Relaxed point defects in CsCu3S2 (P-3m1)

Each is one defect in a periodic cell, named by the atoms that it adds and removes. Nearby atoms may have rearranged, and its site needn't be the most stable one. Unless it was free, the lattice is the bulk crystal's, which may come from another functional.

One interstitial H atom (Cs8Cu24HS16, charge -1), relaxed in r2SCAN+rVV10:
49
Lattice="-5.2786 -9.1427 0 -10.5571 0 0 0 0 -13.0379" pbc="T T T"
Cu -13.165 -9.127 -12.977
Cu -11.861 -6.843 -12.954
Cu -10.528 -4.563 -13.005
Cu -11.838 -2.279 -12.988
Cu -9.211 -2.283 -13.031
Cu -6.558 -2.247 -12.986
Cu -9.243 -6.892 -12.944
Cu -3.93 -2.277 -12.943
Cu -2.647 -0.003 -12.935
S -5.306 -6.06 -11.571
S -7.925 -1.533 -11.468
S -10.542 -6.047 -11.436
S -2.574 -1.546 -11.421
Cs -5.27 -9.036 -9.856
Cs -7.859 -4.597 -9.834
Cs -2.711 -4.606 -9.841
Cs -5.27 0 -9.822
S -10.564 -3.023 -8.092
S -13.161 -7.627 -8.03
S -7.943 -7.618 -8.035
S -5.286 -3.018 -8.032
Cu -7.92 -9.139 -6.506
Cu -14.504 -6.854 -6.53
Cu -6.599 -6.854 -6.529
Cu -11.863 -6.828 -6.501
Cu -9.236 -6.821 -6.502
Cu -5.277 -4.562 -6.527
Cu -10.555 -4.535 -6.548
Cu -9.256 -2.273 -6.542
Cu -6.617 -2.284 -6.501
Cu -3.953 -2.274 -6.505
Cu -1.311 -2.269 -6.542
Cu -7.918 -0.004 -6.501
S -5.272 -6.093 -5.012
S -10.549 -6.021 -4.985
S -7.961 -1.54 -4.98
S -2.608 -1.529 -4.985
Cs -10.584 -9.11 -3.347
Cs -2.705 -4.589 -3.166
Cs -5.294 -9.056 -3.14
Cs -7.836 -4.607 -3.134
S -8.098 -7.744 -1.503
S -13.076 -7.649 -1.502
H -5.505 -5.981 -1.48
S -10.55 -3.047 -1.511
S -5.222 -2.827 -1.525
Cu -6.511 -6.802 -0.319
Cu -5.281 -4.648 -0.306
Cu -3.962 -6.81 -0.106
